Crystal record: BeCd3HgS5 (P1)

BeCd3HgS5 was modelled from BeCd4S5 (I-4; itself a constructed crystal) by replacing 25% of the Cd by Hg in an ordered pattern.

Method
The geometry is from HSE06 (VASP, 450 eV cutoff). Single-point runs followed with G0W0@PBEsol (VASP). Values from r2SCAN (VASP) follow a separate relaxation.

Computing times, on virtual CPUs of a shared Intel Xeon server
Method | k-points | One run
HSE06 (VASP) | 3×3×3 | 6.4 min on 16 CPUs
r2SCAN (VASP) | 5×5×5 | 3.2 min on 4 CPUs
G0W0@PBEsol (VASP) | 3×3×3 | 39 min on 16 CPUs
evGW0@r2SCAN (VASP) | 2×2×2 | 24 min on 16 CPUs
One run is the wall time to compute the 10-atom cell from scratch, at fixed geometry with those k-points, plus any analysis of its bands, orbitals and charges, which differs between methods. Semilocal runs correct the energies, forces and stresses of HSE06 (VASP) for a coarse k-mesh, and a single run's time leaves them out.

The G0W0@PBEsol gap is rough, as its basis and k-mesh aren't fully converged. Spin-orbit coupling is left out of the properties listed below, though the crystal holds Hg. The formation energy's elemental references include the S8 molecule. The HSE06 k-mesh is coarse, which can put its gap about 0.05 eV off.

Structure
The crystal is triclinic (P1). Its primitive cell in POSCAR format:
BeCd3HgS5
1.0
-4.4737 4.4722 2.8481
4.4756 -4.4717 2.8504
4.4728 4.4708 -2.8474
Be S Hg Cd
1 5 1 3
Direct
0.0008 0.0003 0.9997
0.7514 0.2524 0.5014
0.2972 0.0361 0.9058
0.6087 0.7029 0.7403
0.1267 0.3888 0.0923
0.9669 0.8705 0.2607
0.6028 0.7879 0.3928
0.789 0.3948 0.1865
0.3959 0.2105 0.6055
0.2107 0.6059 0.8148

Properties
Method | Band gap (eV) | Formation energy (eV/atom) | Volume per atom (Å³) | Harmonic-mean electron mass (m_e)
HSE06 | 2.20 | −0.695 | 22.80 | n/a
G0W0@PBEsol | 1.96 | n/a | n/a | n/a
r2SCAN | 1.60 | −0.739 | 22.81 | 0.174

In HSE06 the gap is direct; the valence edge is mainly S p; the conduction edge is mainly S s and Cd s. The self-consistent evGW0@r2SCAN in the program VASP gives a band gap of 2.30 eV.

Stability
At 0 K, the machine-learned potential SevenNet-0 finds no imaginary vibration in a supercell of 80 atoms.